Relaxed crystal structures

Cs2VBr6 (I4/mmm), relaxed in r2SCAN+U+rVV10:
{"group": "I4/mmm", "cell": {"a": 7.429, "c": 10.713}, "sites": [["Cs", "4d", 0, 0.5, 0.25], ["V", "2a", 0, 0, 0], ["Br", "4e", 0, 0, 0.2343], ["Br", "8h", 0.2364, 0.2364, 0]]}

Cs2NbVBr6 (P-3m1), relaxed in r2SCAN+U+rVV10:
{"group": "P-3m1", "cell": {"a": 7.589, "c": 6.269}, "sites": [["Cs", "2d", "1/3", "2/3", 0.7435], ["V", "1a", 0, 0, 0], ["Nb", "1b", 0, 0, 0.5], ["Br", "6i", 0.1656, 0.3312, 0.243]]}

Cs2NbVBr6 (P-6m2), relaxed in r2SCAN+U+rVV10:
{"group": "P-6m2", "cell": {"a": 7.717, "c": 12.118}, "sites": [["Cs", "1e", "2/3", "1/3", 0], ["Cs", "1f", "2/3", "1/3", 0.5], ["Cs", "2h", "1/3", "2/3", 0.2554], ["Nb", "2g", 0, 0, 0.0966], ["V", "2g", 0, 0, 0.3693], ["Br", "3j", 0.1804, 0.8196, 0], ["Br", "3k", 0.1592, 0.8408, 0.5], ["Br", "6n", 0.8382, 0.1618, 0.2416]]}

Cs2TiVBr6 (P-3m1), relaxed in r2SCAN+U+rVV10:
{"group": "P-3m1", "cell": {"a": 7.537, "c": 6.454}, "sites": [["Cs", "2d", "1/3", "2/3", 0.7483], ["V", "1a", 0, 0, 0], ["Ti", "1b", 0, 0, 0.5], ["Br", "6i", 0.1636, 0.3272, 0.2432]]}

Cs2NbVBr6 (Pmm2), relaxed in r2SCAN+U+rVV10:
{"group": "Pmm2", "cell": {"a": 7.711, "b": 6.027, "c": 13.319}, "sites": [["Cs", "1c", 0.5, 0, 0.1667], ["Cs", "1a", 0, 0, 0.6683], ["Cs", "1d", 0.5, 0.5, 0.8386], ["Cs", "1b", 0, 0.5, 0.3309], ["V", "2g", 0, 0.2508, 0.0011], ["Nb", "2h", 0.5, 0.1968, 0.5017], ["Br", "1a", 0, 0, 0.1619], ["Br", "2e", 0.2425, 0, 0.9212], ["Br", "1c", 0.5, 0, 0.6832], ["Br", "2e", 0.2317, 0, 0.4094], ["Br", "1b", 0, 0.5, 0.8387], ["Br", "2f", 0.2432, 0.5, 0.0826], ["Br", "1d", 0.5, 0.5, 0.3403], ["Br", "2f", 0.2588, 0.5, 0.5818]]}

Cs2NbVBr6 (Pmma), relaxed in r2SCAN+U+rVV10:
{"group": "Pmma", "cell": {"a": 6.193, "b": 7.618, "c": 13.189}, "sites": [["Cs", "2f", 0.25, 0.5, 0.1654], ["Cs", "2e", 0.25, 0, 0.6677], ["V", "2a", 0, 0, 0], ["Nb", "2d", 0, 0.5, 0.5], ["Br", "2e", 0.25, 0, 0.1617], ["Br", "4k", 0.25, 0.2433, 0.9192], ["Br", "2f", 0.25, 0.5, 0.6701], ["Br", "4k", 0.25, 0.2461, 0.4145]]}
